Relaxed surfaces of Pb2MgCl6 (P-3)

Miller indices refer to the conventional cell with roughly a = 7.1 Å, c = 4.8 Å. A slab's termination, or an adsorbate's site, needn't be the most stable one. Unless it was free, the lattice is the bulk crystal's, which may come from another functional.

A (0001) slab (18 Cl, 3 Mg and 6 Pb atoms), relaxed in r2SCAN+rVV10:
27
Lattice="6.9725 0 0 -3.4863 6.0384 0 0 0 27.3782" pbc="T T F"
Cl 2.055 0.502 6.972
Cl 5.51 1.528 6.972
Cl 2.894 4.008 6.972
Pb 0 4.026 7.713
Mg 0 0 8.301
Pb 3.486 2.013 8.944
Cl 0.597 2.059 9.655
Cl -2.002 4.492 9.655
Cl 1.405 5.526 9.655
Cl 2.09 0.536 12.387
Cl 5.463 1.542 12.387
Cl 2.905 3.96 12.387
Pb 0 4.026 12.956
Mg 0 0 13.689
Pb 3.486 2.013 14.422
Cl 0.581 2.078 14.992
Cl -1.977 4.496 14.992
Cl 1.396 5.502 14.992
Cl 2.082 0.513 17.723
Cl 5.488 1.546 17.723
Cl 2.889 3.979 17.723
Pb 0 4.026 18.435
Mg 0 0 19.077
Pb 3.486 2.013 19.665
Cl 0.592 2.031 20.406
Cl -2.024 4.51 20.406
Cl 1.432 5.536 20.406
